Relaxed crystal structures

CuMnO2 (C2/c), relaxed in r2SCAN+U:
{"group": "C2/c", "cell": {"a": 5.072, "b": 3.149, "c": 12.06, "beta": 108.68}, "sites": [["Mn", "4a", 0, 0, 0], ["Cu", "4e", 0, 0.4515, 0.25], ["O", "8f", 0.3884, 0.9602, 0.0905]]}

Zn2Mn2TeO8 (C2/m), relaxed in r2SCAN:
{"group": "C2/m", "cell": {"a": 10.597, "b": 6.037, "c": 6.053, "beta": 129.02}, "sites": [["Te", "2a", 0, 0, 0], ["Mn", "4e", 0.25, 0.25, 0], ["Zn", "4i", 0.6266, 0, 0.3225], ["O", "4i", 0.2351, 0, 0.2587], ["O", "4i", 0.749, 0, 0.184], ["O", "8j", 0.9884, 0.229, 0.2097]]}
